Relaxed structures from a DFT study of interstitial H in amorphous In-Ga-Zn oxide (In:Ga:Zn = 5:1:6)

They can include metastable forms and reference structures, such as a clean host or a free molecule. Learned potentials proposed many of the starting structures, and made any amorphous part.

A periodic cell (Ga6HIn30O90Zn36, charge +1), relaxed in r2SCAN:
163
Lattice="12.7649 0 0 0 12.7649 0 0 0 12.7649" pbc="T T T"
Zn 3.245 6.626 0.129
Zn 7.202 8.089 0.214
O 7.302 10.142 0.162
Ga 1.822 0.017 0.317
O 3.093 4.382 0.274
O 8.629 6.798 0.507
Zn 10.312 7.753 0.491
O 9.188 12.528 0.523
Zn 5.79 4.818 0.647
O 5.608 2.876 0.665
O 5.16 6.628 0.732
Zn 3.651 2.613 0.825
Zn 8.953 2.341 0.934
O 0.029 4.742 1.018
O 9.594 4.257 1.072
O 10.97 1.972 1.151
Ga 11.337 3.767 1.546
O 10.086 9.47 1.575
O 5.567 12.507 1.572
O 2.133 6.564 1.734
O 4.074 9.887 1.786
In 0.151 7.044 1.902
O 0.592 9.272 1.866
In 6.092 10.406 1.886
O 11.665 12.226 1.92
Zn 1.951 4.488 1.958
O 1.768 12.315 2.058
O 6.863 8.45 2.198
H 4.81 12.531 2.187
O 10.871 6.642 2.32
Zn 6.255 2.535 2.39
In 8.896 5.782 2.41
Ga 5.828 6.951 2.429
O 7.951 1.659 2.464
O 6.84 5.364 2.521
Zn 8.642 12.532 2.465
O 2.743 2.706 2.635
In 11.771 10.404 2.808
Zn 8.697 9.156 2.997
In 2.419 10.388 2.978
In 11.592 1.13 3.135
O 7.713 10.94 3.228
O 11.675 3.277 3.315
In 2.408 0.831 3.543
Zn 2.863 6.887 3.486
O 4.786 6.893 3.867
O 8.926 4.133 3.984
O 2.216 5.11 4.02
O 8.757 7.426 4.005
O 3.564 11.82 3.991
O 9.777 0.49 4.076
O 5.724 3.246 4.059
O 0.251 7.296 4.101
O 0.646 10.608 4.215
Zn 8.614 2.119 4.283
In 10.886 7.417 4.312
O 2.753 8.685 4.355
O 10.711 9.557 4.351
O 0.445 0.975 4.53
Zn 7.017 4.717 4.454
Ga 10.615 3.947 4.687
In 3.207 3.537 4.934
Zn 0.925 8.827 5.057
O 3.608 1.468 5.168
Zn 0.684 5.403 5.227
O 11.405 5.491 5.154
Zn 7.285 11.038 5.177
In 4.547 8.286 5.39
Zn 0.503 12.009 5.524
In 5.699 1.797 5.592
O 6.066 12.454 5.726
O 6.522 9.091 5.77
O 10.743 2.593 5.914
Zn 9.818 12.647 5.92
O 7.71 2.152 6.001
Zn 12.694 2.182 6.04
O 1.342 3.519 6.048
In 4.023 12.068 5.995
O 7.311 5.779 6.069
In 8.144 7.71 6.11
O 8.867 10.887 6.319
O 10.262 7.866 6.431
In 10.931 9.913 6.474
O 11.593 11.964 6.455
O 4.694 3.472 6.598
O 4.221 6.604 6.575
O 4.09 9.976 6.739
Zn 5.589 5.243 6.813
O 1.992 11.962 6.772
O 0.353 9.191 6.9
Zn 11.237 6.251 6.986
O 0.4 5.831 7.233
Zn 10.605 3.276 7.781
In 5.926 9.526 7.84
In 2.223 9.963 7.78
O 4.191 0.507 7.925
O 10.028 5.151 7.869
O 9.471 0.202 7.959
In 8.039 1.68 7.976
O 12.321 2.507 8.127
In 1.095 3.967 8.14
Zn 0.38 7.561 8.089
O 7.977 8.858 8.217
Zn 8.158 4.909 8.31
Ga 2.309 0.155 8.403
Zn 11.423 12.411 8.422
In 4.225 2.719 8.545
In 8.619 11.023 8.521
O 6.276 4.931 8.616
In 3.671 6.596 8.55
O 10.695 10.455 8.592
O 2.973 4.623 8.719
O 2.15 8.043 8.718
O 2.154 1.933 8.893
O 6.305 1.873 9.03
O 9.041 3.13 8.992
O 5.008 8.157 8.985
O 6.469 11.159 8.994
Zn 5.541 0.054 9.278
O 11.674 7.324 9.346
O 2.746 11.292 9.292
O 0.385 12.602 9.254
Zn 10.375 5.955 9.643
O 8.462 6.21 10.02
Zn 8.278 8.163 10.013
In 11.233 9.216 10.143
In 0.244 1.776 10.194
In 6.32 6.022 10.38
O 0.754 3.831 10.452
Zn 1.211 11.295 10.459
O 4.399 3.043 10.603
O 4.261 6.178 10.636
Zn 1.724 7.95 10.647
O 0.49 9.443 10.557
Zn 9.922 2.846 10.723
O 8.511 11.377 10.682
O 11.016 1.291 10.784
In 2.869 4.45 10.932
Zn 4.676 8.303 10.873
O 6.604 8.109 11.142
Zn 6.643 10.626 11.077
In 6.342 2.679 11.242
O 10.641 4.735 11.179
O 6.189 0.518 11.334
O 9.629 8.716 11.34
O 1.647 6.205 11.379
Zn 8.217 0.294 11.601
In 12.59 5.362 11.737
O 8.383 2.21 11.821
O 6.976 4.658 11.819
O 4.852 10.989 11.772
O 3.126 8.411 11.932
O 11.404 10.915 11.97
Zn 8.879 5.243 12.071
O 0.552 0.91 12.175
O 1.774 11.069 12.334
Ga 4.95 12.659 12.518
In 9.366 10.507 12.572
In 11.33 0.263 12.653
O 12.168 7.534 12.666
In 0.174 9.646 12.663
Zn 3.452 10.086 12.748
O 3.431 0.862 12.757

A periodic cell (Ga6HIn30O90Zn36, charge +1), relaxed in HSE06:
163
Lattice="12.7649 0 0 0 12.7649 0 0 0 12.7649" pbc="T T T"
O 7.324 10.146 0.136
O 3.052 4.386 0.224
Zn 3.22 6.58 0.155
Zn 7.24 8.1 0.196
Ga 1.83 0.001 0.312
O 8.659 6.806 0.511
Zn 10.338 7.765 0.502
O 9.215 12.514 0.51
O 5.582 2.859 0.653
Zn 5.837 4.798 0.688
O 5.129 6.585 0.747
Zn 3.616 2.614 0.765
Zn 8.97 2.344 0.928
O 0.019 4.717 1.027
O 9.605 4.26 1.075
O 10.977 1.965 1.173
Ga 11.333 3.756 1.565
O 10.092 9.488 1.566
O 5.542 12.53 1.575
O 2.109 6.508 1.773
O 4.085 9.949 1.799
In 6.104 10.425 1.84
In 0.155 7.063 1.916
O 0.579 9.271 1.862
Zn 1.929 4.45 1.953
O 11.665 12.236 1.952
O 1.799 12.324 2.054
O 6.841 8.464 2.156
H 4.777 12.503 2.174
Zn 6.238 2.404 2.347
O 10.886 6.644 2.33
O 7.973 1.63 2.438
In 8.914 5.789 2.4
Ga 5.821 6.964 2.411
O 2.669 2.679 2.529
O 6.861 5.397 2.497
Zn 8.676 12.523 2.462
In 11.79 10.41 2.806
Zn 8.677 9.159 2.945
In 2.443 10.424 2.999
In 11.587 1.136 3.159
O 7.699 10.94 3.209
O 11.674 3.275 3.329
In 2.389 0.876 3.53
Zn 2.869 6.862 3.509
O 4.794 6.925 3.858
O 5.826 3.179 4.022
O 8.944 4.132 3.965
O 8.767 7.451 3.966
O 3.528 11.879 4.016
O 9.779 0.506 4.085
O 2.232 5.095 4.1
O 0.249 7.291 4.11
O 0.668 10.622 4.195
Zn 8.587 2.128 4.267
In 10.885 7.426 4.306
O 2.764 8.693 4.347
Zn 7.023 4.704 4.401
O 10.773 9.553 4.357
O 0.442 0.981 4.54
Ga 10.617 3.957 4.693
Zn 0.927 8.842 5.035
O 3.599 1.535 5.135
In 3.157 3.568 5.089
O 11.377 5.512 5.166
Zn 7.268 11.047 5.167
Zn 0.66 5.434 5.255
In 4.543 8.29 5.393
Zn 0.508 12.002 5.523
In 5.696 1.801 5.572
O 6.031 12.463 5.697
O 6.513 9.087 5.785
O 10.749 2.617 5.926
Zn 9.81 12.644 5.925
O 7.708 2.097 6.007
O 7.279 5.811 5.979
In 8.123 7.706 6.047
In 4.008 12.076 6
Zn 12.683 2.177 6.065
O 1.307 3.524 6.113
O 8.857 10.888 6.307
O 10.217 7.882 6.404
O 11.588 11.953 6.445
In 10.918 9.913 6.465
O 4.718 3.477 6.615
O 4.245 6.623 6.595
O 4.094 9.986 6.728
Zn 5.627 5.266 6.825
O 1.993 11.964 6.779
O 0.376 9.209 6.887
Zn 11.193 6.278 7.001
O 0.366 5.833 7.252
Zn 10.612 3.279 7.787
In 5.928 9.52 7.849
In 2.246 9.956 7.78
O 4.177 0.515 7.908
O 10.043 5.146 7.914
O 9.453 0.19 7.965
In 8.038 1.674 7.976
Zn 0.388 7.578 8.068
O 12.322 2.508 8.16
In 1.062 3.989 8.183
O 7.963 8.873 8.244
Ga 2.296 0.147 8.41
Zn 8.202 4.887 8.42
Zn 11.423 12.391 8.408
In 4.204 2.704 8.545
In 8.616 11.012 8.508
O 6.324 4.995 8.619
In 3.673 6.614 8.551
O 10.688 10.451 8.576
O 2.961 4.631 8.698
O 2.143 8.044 8.721
O 2.16 1.917 8.91
O 6.309 1.869 9.024
O 9.051 3.099 8.998
O 4.929 8.237 8.996
O 6.473 11.171 8.97
Zn 5.546 0.06 9.235
O 11.623 7.374 9.255
O 2.727 11.287 9.288
O 0.377 12.602 9.258
Zn 10.412 5.964 9.678
Zn 8.271 8.142 10.022
O 8.491 6.188 10.089
In 11.231 9.222 10.12
In 0.246 1.76 10.206
In 6.32 5.988 10.421
O 0.77 3.806 10.459
Zn 1.198 11.282 10.463
O 4.423 3.074 10.574
O 4.265 6.174 10.597
O 0.47 9.431 10.57
Zn 9.932 2.841 10.735
Zn 1.73 7.952 10.656
O 8.518 11.384 10.664
O 11.033 1.3 10.825
In 2.879 4.461 10.9
Zn 4.676 8.277 10.894
O 6.599 8.038 11.145
Zn 6.649 10.696 11.068
O 10.681 4.732 11.192
O 6.196 0.503 11.34
In 6.333 2.659 11.258
O 1.627 6.192 11.342
O 9.646 8.733 11.326
Zn 8.242 0.298 11.601
O 8.378 2.212 11.82
O 6.981 4.63 11.834
In 12.624 5.305 11.772
O 4.866 10.973 11.807
O 3.123 8.377 11.963
O 11.417 10.925 11.988
Zn 8.892 5.257 12.068
O 0.555 0.885 12.176
O 1.767 11.05 12.339
In 9.384 10.512 12.549
Ga 4.942 12.657 12.511
In 11.347 0.263 12.678
O 3.421 0.849 12.698
O 12.19 7.531 12.684
In 0.163 9.64 12.666
Zn 3.443 10.064 12.755

A periodic cell (Ga6HIn30O90Zn36, charge +1), relaxed in r2SCAN:
163
Lattice="12.7649 0 0 0 12.7649 0 0 0 12.7649" pbc="T T T"
Zn 3.272 6.692 0.148
O 2.987 4.417 0.277
Zn 7.136 8.211 0.293
Ga 1.833 0.015 0.38
O 7.31 10.308 0.372
O 8.553 6.856 0.542
Zn 10.264 7.79 0.509
O 9.278 12.549 0.513
O 5.645 2.94 0.634
Zn 5.941 4.857 0.706
O 5.182 6.645 0.724
Zn 3.68 2.716 0.762
Zn 9.023 2.348 0.915
O 12.74 4.846 0.941
O 9.591 4.296 1.088
O 11.03 2.02 1.161
Ga 11.35 3.821 1.552
O 10.074 9.511 1.608
O 2.134 6.694 1.73
O 4.061 9.812 1.724
O 5.425 0.019 1.758
Zn 1.861 4.637 1.842
In 0.125 7.099 1.884
O 0.562 9.295 1.869
O 11.808 12.267 1.926
In 5.973 10.59 2.012
O 2.041 12.233 2.108
Zn 6.226 2.043 2.213
O 10.842 6.703 2.311
O 6.753 8.54 2.267
O 8.063 1.564 2.368
In 8.886 5.811 2.449
Ga 5.771 7.005 2.446
O 6.821 5.434 2.541
Zn 8.755 12.494 2.484
O 3.109 2.474 2.667
Zn 8.604 9.141 2.912
In 11.794 10.456 2.851
In 3.616 0.455 2.989
In 2.446 10.261 2.987
In 11.64 1.18 3.164
O 11.681 3.351 3.32
O 7.718 10.963 3.264
Zn 2.816 6.755 3.555
O 2.072 4.916 3.825
O 4.745 6.846 3.894
O 6.183 2.905 3.959
O 8.908 4.134 3.964
O 8.739 7.46 4.026
O 4.01 11.358 4.032
O 9.797 0.526 4.096
O 0.25 7.264 4.101
Zn 8.433 2.109 4.247
O 0.722 10.6 4.241
In 10.877 7.447 4.317
Zn 7 4.641 4.383
O 2.705 8.591 4.379
O 10.8 9.571 4.403
H 5.797 12.165 4.525
O 0.337 1.069 4.633
In 2.829 3.115 4.721
Ga 10.571 3.927 4.694
O 3.771 1.171 5.011
Zn 0.615 5.348 5.14
O 11.353 5.496 5.128
Zn 0.889 8.806 5.09
Zn 7.487 10.79 5.2
In 4.53 8.332 5.359
Zn 0.535 12.109 5.432
O 6.117 12.311 5.435
In 5.673 1.849 5.666
O 6.534 9.036 5.798
Zn 9.882 12.719 5.95
O 10.624 2.625 5.97
O 1.225 3.501 6.011
In 3.977 11.977 6.046
O 7.684 1.931 6.104
Zn 12.55 2.126 6.13
O 7.257 5.695 6.086
In 8.154 7.646 6.149
O 4.472 3.444 6.402
O 8.956 10.93 6.373
O 4.131 6.657 6.534
O 10.265 7.864 6.452
In 10.959 9.926 6.519
O 11.643 11.963 6.485
Zn 5.39 5.215 6.612
O 4.081 9.92 6.837
O 1.968 11.951 6.78
O 0.33 9.146 6.949
Zn 11.25 6.226 6.96
O 0.398 5.833 7.209
O 4.248 0.489 7.825
Zn 10.556 3.331 7.814
O 9.933 5.192 7.775
In 2.151 9.992 7.815
In 5.94 9.473 7.897
O 9.526 0.199 8.048
Zn 8.001 4.897 8.001
In 8.06 1.635 8.097
In 1.099 3.963 8.103
O 12.282 2.551 8.152
Zn 0.364 7.517 8.154
O 8.006 8.905 8.203
Ga 2.344 0.205 8.384
O 6.063 4.682 8.428
Zn 11.465 12.385 8.439
In 4.315 2.872 8.525
In 3.636 6.62 8.516
O 10.716 10.433 8.648
In 8.632 11.029 8.572
O 2.948 4.668 8.71
O 2.158 8.071 8.74
O 2.22 1.99 8.836
O 6.471 11.226 8.845
O 8.972 3.21 8.995
O 5.243 7.897 8.98
O 6.272 1.856 9.069
Zn 5.511 0.046 9.32
O 2.757 11.343 9.293
O 0.416 12.67 9.269
O 11.69 7.201 9.48
Zn 10.16 5.979 9.557
O 8.219 6.296 9.66
Zn 8.178 8.208 10.03
In 0.244 1.822 10.219
In 6.243 5.845 10.16
In 11.228 9.151 10.176
O 0.717 3.883 10.433
O 0.486 9.483 10.542
Zn 1.219 11.354 10.476
O 4.405 3.151 10.606
Zn 9.89 2.901 10.711
O 4.266 6.161 10.651
Zn 1.734 8.01 10.671
O 8.419 11.368 10.727
O 11.034 1.388 10.827
In 2.804 4.488 10.929
Zn 4.76 8.184 10.883
O 10.52 4.846 11.141
O 6.619 8.501 11.212
Zn 6.612 10.583 11.238
In 6.335 2.701 11.278
O 9.587 8.704 11.346
O 6.184 0.574 11.404
O 1.619 6.257 11.373
In 12.494 5.512 11.623
Zn 8.184 0.301 11.664
O 8.389 2.234 11.822
O 7.003 4.723 11.759
O 3.188 8.434 11.875
O 4.857 11.12 11.87
O 11.379 10.932 11.959
O 0.575 0.896 12.198
Zn 8.857 5.246 12.178
O 1.758 11.085 12.342
O 12.12 7.603 12.646
In 9.353 10.525 12.582
Ga 4.974 0.002 12.657
In 11.349 0.294 12.666
In 0.146 9.701 12.668
Zn 3.46 10.118 12.698
O 3.4 0.935 12.762

A periodic cell (Ga6HIn30O90Zn36, charge +1), relaxed in HSE06:
163
Lattice="12.7649 0 0 0 12.7649 0 0 0 12.7649" pbc="T T T"
Zn 3.253 6.673 0.156
O 2.96 4.4 0.262
Zn 7.172 8.21 0.296
Ga 1.836 -0.001 0.37
O 7.361 10.307 0.401
O 8.582 6.856 0.531
Zn 10.289 7.797 0.503
O 9.286 12.548 0.493
O 5.63 2.924 0.632
Zn 5.948 4.841 0.72
O 5.152 6.609 0.743
Zn 3.668 2.71 0.766
Zn 9.026 2.345 0.898
O 12.741 4.808 0.966
O 9.597 4.295 1.078
O 11.027 2.011 1.18
Ga 11.338 3.805 1.569
O 10.088 9.516 1.595
O 2.114 6.673 1.739
O 5.404 0.024 1.767
O 4.066 9.846 1.753
Zn 1.858 4.625 1.858
In 0.126 7.118 1.894
O 0.552 9.299 1.858
In 5.982 10.596 1.986
O 11.777 12.271 1.954
O 2.051 12.239 2.099
Zn 6.224 2.023 2.208
O 6.737 8.539 2.241
O 8.062 1.56 2.349
O 10.854 6.695 2.313
In 8.9 5.814 2.425
Ga 5.766 7.005 2.44
O 6.84 5.454 2.531
Zn 8.757 12.496 2.475
O 3.105 2.48 2.681
In 11.812 10.457 2.845
Zn 8.594 9.148 2.871
In 3.595 0.469 3.002
In 2.465 10.286 3.012
In 11.624 1.178 3.185
O 11.673 3.343 3.33
O 7.704 10.961 3.253
Zn 2.82 6.763 3.553
O 2.087 4.918 3.849
O 8.923 4.143 3.947
O 4.749 6.868 3.892
O 6.203 2.912 3.95
O 8.748 7.474 3.99
O 9.784 0.538 4.098
O 0.248 7.265 4.095
O 3.973 11.408 4.064
Zn 8.429 2.117 4.228
O 0.737 10.615 4.221
In 10.877 7.448 4.306
Zn 7.023 4.655 4.364
O 2.714 8.601 4.383
O 10.863 9.557 4.402
H 5.718 12.146 4.53
O 0.311 1.061 4.642
In 2.836 3.126 4.731
Ga 10.575 3.946 4.694
O 3.779 1.204 5.017
O 11.347 5.513 5.135
Zn 0.88 8.822 5.065
Zn 0.617 5.358 5.157
Zn 7.457 10.813 5.197
In 4.521 8.32 5.377
Zn 0.528 12.102 5.44
O 6.086 12.316 5.415
In 5.682 1.863 5.641
O 6.525 9.028 5.8
Zn 9.869 12.698 5.943
O 10.637 2.655 5.971
O 1.25 3.497 6.025
O 7.677 1.907 6.095
Zn 12.556 2.151 6.125
O 7.263 5.714 6.06
In 8.139 7.649 6.091
In 3.966 12.003 6.072
O 8.951 10.912 6.349
O 4.504 3.434 6.432
O 10.229 7.874 6.419
In 10.943 9.919 6.508
O 11.629 11.943 6.477
Zn 5.418 5.215 6.645
O 4.155 6.657 6.558
O 4.081 9.931 6.826
O 1.965 11.953 6.789
O 0.352 9.161 6.933
Zn 11.226 6.25 6.969
O 0.385 5.821 7.208
Zn 10.566 3.342 7.811
O 9.937 5.202 7.807
In 2.168 9.983 7.803
O 4.216 0.489 7.85
In 5.945 9.481 7.89
O 9.499 0.191 8.042
Zn 8.032 4.909 8.039
In 8.051 1.634 8.082
In 1.106 3.969 8.107
Zn 0.395 7.522 8.114
O 12.297 2.578 8.166
O 7.995 8.911 8.224
Ga 2.314 0.19 8.401
O 6.125 4.727 8.442
Zn 11.455 12.37 8.423
In 4.279 2.822 8.52
In 3.65 6.624 8.528
In 8.618 11.025 8.55
O 10.699 10.438 8.632
O 2.95 4.67 8.708
O 2.167 8.068 8.742
O 6.489 11.282 8.702
O 2.212 1.978 8.846
O 8.986 3.184 8.98
O 5.207 7.953 8.986
O 6.273 1.86 9.056
Zn 5.528 0.048 9.304
O 11.643 7.266 9.348
O 2.72 11.323 9.293
O 0.401 12.676 9.272
Zn 10.191 5.988 9.584
O 8.245 6.288 9.784
Zn 8.171 8.214 10.044
In 11.223 9.151 10.134
In 0.241 1.818 10.225
In 6.257 5.817 10.192
O 0.744 3.855 10.459
Zn 1.188 11.338 10.48
O 4.42 3.164 10.578
O 4.286 6.157 10.631
O 0.461 9.465 10.558
Zn 9.883 2.888 10.704
Zn 1.729 8.001 10.672
O 8.382 11.35 10.713
O 11.049 1.401 10.855
In 2.819 4.482 10.918
Zn 4.756 8.177 10.888
O 10.564 4.843 11.149
O 6.613 8.507 11.234
In 6.322 2.685 11.281
O 1.614 6.235 11.349
O 9.617 8.731 11.34
Zn 6.625 10.566 11.306
O 6.163 0.566 11.399
Zn 8.173 0.289 11.659
In 12.537 5.43 11.683
O 8.373 2.222 11.806
O 6.999 4.693 11.776
O 3.182 8.416 11.887
O 4.879 11.1 11.939
O 11.397 10.958 11.975
Zn 8.864 5.256 12.15
O 0.576 0.877 12.198
O 1.75 11.067 12.346
In 9.384 10.537 12.567
Ga 4.964 0.007 12.667
In 11.359 0.303 12.683
O 3.392 0.93 12.749
O 12.145 7.58 12.656
In 0.128 9.692 12.665
Zn 3.446 10.097 12.718

A periodic cell (Ga6HIn30O90Zn36, charge +1), relaxed in r2SCAN:
163
Lattice="12.7649 0 0 0 12.7649 0 0 0 12.7649" pbc="T T T"
Zn 3.177 6.606 0.092
O 2.978 4.407 0.263
Zn 7.278 8.342 0.274
Ga 1.879 12.754 0.341
O 7.525 10.356 0.384
O 8.571 6.916 0.519
Zn 10.309 7.81 0.487
O 9.348 12.602 0.525
O 5.605 2.915 0.61
Zn 5.857 4.872 0.577
O 5.082 6.662 0.701
Zn 3.646 2.705 0.8
Zn 9.05 2.431 0.868
O 0.018 4.86 0.943
O 9.623 4.363 0.992
O 11.052 2.079 1.196
Ga 11.354 3.885 1.553
O 10.146 9.532 1.59
H 3.999 8.668 1.66
O 3.937 9.633 1.702
O 5.474 0.077 1.84
O 2.164 6.722 1.753
Zn 1.869 4.64 1.858
In 0.149 7.11 1.882
O 0.576 9.317 1.856
In 6.027 10.67 1.873
O 2.177 12.153 2.042
O 11.835 12.336 2.01
Zn 6.261 2.05 2.176
O 6.68 8.613 2.2
O 8.112 1.636 2.315
O 10.87 6.692 2.281
O 6.806 5.426 2.418
In 8.889 5.828 2.364
Ga 5.8 7.005 2.38
Zn 8.737 12.555 2.457
O 3.111 2.423 2.686
In 11.786 10.476 2.83
Zn 8.617 9.244 2.888
In 3.674 0.41 3.046
In 2.372 10.265 3.055
In 11.594 1.251 3.218
O 11.692 3.425 3.327
O 7.71 11.022 3.256
Zn 2.826 6.724 3.607
O 2.08 4.896 3.83
O 4.769 6.909 3.841
O 8.912 4.217 3.92
O 8.72 7.497 3.899
O 6.297 2.819 3.962
O 4.041 11.256 4.011
O 9.708 0.622 4.145
O 0.251 7.265 4.085
Zn 8.412 2.224 4.226
Zn 6.936 4.647 4.234
In 10.867 7.453 4.276
O 0.675 10.598 4.269
O 2.695 8.581 4.4
O 10.772 9.573 4.367
O 0.317 1.077 4.657
In 2.813 3.055 4.732
Ga 10.564 3.998 4.684
O 3.793 1.129 5.022
Zn 0.596 5.331 5.144
Zn 0.867 8.786 5.104
O 11.339 5.552 5.153
Zn 7.334 11.072 5.2
In 4.55 8.364 5.353
Zn 0.559 12.122 5.46
In 5.749 1.807 5.695
O 6.533 9.058 5.833
O 10.627 2.685 5.94
O 7.11 5.741 5.863
O 6.199 12.494 5.918
Zn 9.859 12.654 5.918
O 1.22 3.49 6.003
In 8.11 7.648 5.985
In 4.132 11.962 6.028
Zn 12.528 2.142 6.146
O 7.676 2.558 6.313
O 4.439 3.4 6.328
O 8.894 10.903 6.342
O 10.184 7.865 6.386
O 11.627 11.934 6.446
Zn 5.266 5.198 6.491
O 4.054 6.672 6.49
In 10.9 9.91 6.479
O 2.051 11.927 6.741
O 4.139 9.904 6.894
Zn 11.163 6.245 7.016
O 0.335 9.143 6.951
O 0.35 5.786 7.184
Zn 7.883 4.456 7.278
O 9.683 5.192 7.603
Zn 10.527 3.359 7.788
In 2.181 9.988 7.786
O 4.186 0.545 7.895
O 9.506 0.169 7.983
In 5.982 9.398 7.962
In 8.093 1.626 8.145
O 12.249 2.586 8.149
In 1.094 3.958 8.095
Zn 0.434 7.477 8.068
O 6.116 4.582 8.226
O 8.046 8.929 8.313
Ga 2.322 0.178 8.373
Zn 11.442 12.351 8.396
In 4.28 2.791 8.468
In 3.683 6.587 8.51
O 10.718 10.414 8.606
In 8.618 11.013 8.571
O 2.971 4.633 8.662
O 2.204 8.047 8.708
O 2.136 1.969 8.825
O 9.067 3.159 9.045
O 5.42 7.694 8.959
O 6.298 1.798 9.088
O 6.391 11.095 9.112
Zn 5.527 0.008 9.21
O 11.579 7.108 9.202
O 0.372 12.656 9.223
O 2.701 11.318 9.317
Zn 10.028 5.803 9.431
In 6.371 5.699 9.929
In 11.225 8.996 10.008
Zn 8.19 8.27 10.143
In 0.255 1.812 10.196
O 8.333 6.357 10.16
O 0.758 3.875 10.427
Zn 1.086 11.319 10.429
O 4.393 3.056 10.545
O 0.442 9.408 10.507
O 4.371 6.028 10.593
Zn 1.779 8.006 10.63
O 8.534 11.44 10.698
Zn 9.948 2.918 10.757
O 11.078 1.401 10.876
In 2.846 4.43 10.89
Zn 4.903 7.935 10.968
O 10.584 4.845 11.084
In 6.326 2.643 11.253
O 1.668 6.244 11.349
O 6.614 8.67 11.253
Zn 6.669 10.696 11.252
O 6.22 0.498 11.438
O 9.705 8.771 11.37
In 12.535 5.46 11.619
Zn 8.275 0.333 11.654
O 6.931 4.666 11.693
O 8.391 2.246 11.802
O 3.261 8.406 11.807
Zn 8.796 5.39 12.005
O 11.52 11.062 12.007
O 0.641 0.933 12.208
O 1.761 11.066 12.271
Zn 3.435 10.134 12.519
In 9.51 10.605 12.537
O 5.073 11.054 12.464
O 12.17 7.575 12.626
In 0.136 9.666 12.637
Ga 5.032 0.1 12.75
In 11.423 0.365 12.73
O 3.425 0.94 12.73

A periodic cell (Ga6HIn30O90Zn36, charge +1), relaxed in HSE06:
163
Lattice="12.7649 0 0 0 12.7649 0 0 0 12.7649" pbc="T T T"
Ga 5.027 0.1 -0.001
Zn 3.169 6.603 0.1
O 2.963 4.396 0.256
Zn 7.292 8.341 0.269
Ga 1.886 12.738 0.331
O 7.554 10.354 0.383
O 8.593 6.919 0.509
Zn 10.328 7.82 0.477
O 9.362 12.6 0.52
O 5.6 2.918 0.619
Zn 5.864 4.87 0.574
O 5.068 6.646 0.717
Zn 3.642 2.701 0.805
Zn 9.058 2.43 0.863
O 9.639 4.361 0.995
O 0.017 4.833 0.955
O 11.055 2.071 1.222
Ga 11.355 3.872 1.572
O 10.158 9.542 1.575
H 4.026 8.704 1.706
O 3.948 9.663 1.723
O 2.148 6.709 1.757
O 0.57 9.327 1.847
In 6.047 10.677 1.838
O 5.449 0.066 1.855
Zn 1.866 4.639 1.868
In 0.151 7.13 1.887
O 2.177 12.157 2.036
O 11.794 12.338 2.043
Zn 6.255 2.027 2.175
O 6.667 8.62 2.175
O 8.107 1.632 2.298
In 8.905 5.829 2.341
O 10.882 6.689 2.281
O 6.825 5.444 2.409
Ga 5.801 7.009 2.377
Zn 8.752 12.56 2.451
O 3.112 2.427 2.697
Zn 8.612 9.257 2.837
In 11.794 10.474 2.824
In 3.651 0.417 3.056
In 2.374 10.283 3.065
In 11.583 1.249 3.242
O 7.699 11.025 3.243
O 11.691 3.419 3.341
Zn 2.83 6.732 3.601
O 2.098 4.899 3.848
O 4.774 6.939 3.837
O 8.726 7.501 3.841
O 8.929 4.22 3.905
O 6.31 2.801 3.966
O 3.984 11.292 4.038
O 0.245 7.272 4.076
O 9.696 0.635 4.153
Zn 8.412 2.228 4.204
Zn 6.951 4.63 4.202
O 0.674 10.604 4.249
In 10.868 7.453 4.26
O 2.701 8.59 4.401
O 10.805 9.56 4.362
O 0.29 1.06 4.671
In 2.831 3.066 4.74
Ga 10.57 4.013 4.689
O 3.799 1.154 5.018
Zn 0.859 8.8 5.087
Zn 0.603 5.335 5.158
O 11.335 5.572 5.156
Zn 7.323 11.102 5.188
In 4.532 8.349 5.378
Zn 0.541 12.103 5.468
In 5.753 1.809 5.697
O 7.11 5.721 5.83
O 10.642 2.701 5.938
In 8.078 7.609 5.874
O 6.523 9.011 5.851
O 6.169 12.499 5.913
Zn 9.848 12.666 5.931
O 1.249 3.485 6.012
In 4.109 11.978 6.031
Zn 12.543 2.165 6.142
O 7.67 2.546 6.328
O 10.116 7.871 6.34
O 8.871 10.92 6.336
O 4.454 3.383 6.358
O 11.602 11.908 6.439
Zn 5.281 5.186 6.523
O 4.068 6.66 6.509
In 10.836 9.908 6.462
O 2.042 11.92 6.746
O 0.365 9.145 6.942
O 4.151 9.906 6.896
Zn 11.139 6.28 7.019
O 0.35 5.773 7.182
Zn 7.904 4.46 7.265
O 9.698 5.178 7.612
Zn 10.543 3.355 7.788
In 2.197 9.975 7.776
O 4.157 0.538 7.889
O 9.475 0.17 7.996
Zn 0.459 7.474 8.033
In 6.002 9.387 7.967
In 1.101 3.962 8.096
In 8.082 1.641 8.161
O 12.272 2.603 8.159
O 6.166 4.607 8.23
Ga 2.294 0.162 8.376
O 8.048 8.986 8.374
Zn 11.441 12.324 8.382
In 4.244 2.757 8.476
In 3.688 6.583 8.519
O 10.707 10.408 8.586
In 8.612 11.028 8.586
O 2.97 4.63 8.666
O 2.214 8.039 8.716
O 2.135 1.951 8.836
O 9.09 3.141 9.045
O 5.412 7.701 8.961
O 6.287 1.774 9.092
O 11.532 7.146 9.086
O 6.375 11.091 9.112
O 0.36 12.66 9.228
Zn 5.514 12.756 9.16
O 2.669 11.301 9.307
Zn 10.024 5.807 9.436
In 6.378 5.695 9.932
In 11.22 8.985 9.963
In 0.26 1.81 10.203
O 8.329 6.362 10.171
Zn 8.189 8.276 10.168
O 0.781 3.856 10.446
Zn 1.068 11.306 10.432
O 4.403 3.066 10.531
O 0.413 9.392 10.516
O 4.381 6.023 10.579
Zn 1.775 8.002 10.635
O 8.529 11.448 10.703
Zn 9.952 2.918 10.761
O 11.105 1.428 10.916
In 2.858 4.43 10.89
Zn 4.897 7.934 10.958
O 10.612 4.862 11.083
Zn 6.673 10.695 11.248
In 6.319 2.639 11.264
O 1.661 6.23 11.338
O 6.605 8.671 11.266
O 9.742 8.788 11.36
O 6.234 0.517 11.489
Zn 8.265 0.338 11.682
O 6.928 4.658 11.685
In 12.564 5.404 11.657
O 8.39 2.259 11.799
O 3.26 8.399 11.811
Zn 8.8 5.391 11.996
O 11.535 11.084 12.036
O 0.646 0.915 12.211
O 1.764 11.048 12.271
Zn 3.441 10.123 12.531
In 9.528 10.618 12.518
O 5.081 11.055 12.476
O 12.192 7.571 12.641
In 0.123 9.663 12.634
O 3.424 0.932 12.729
In 11.436 0.374 12.752
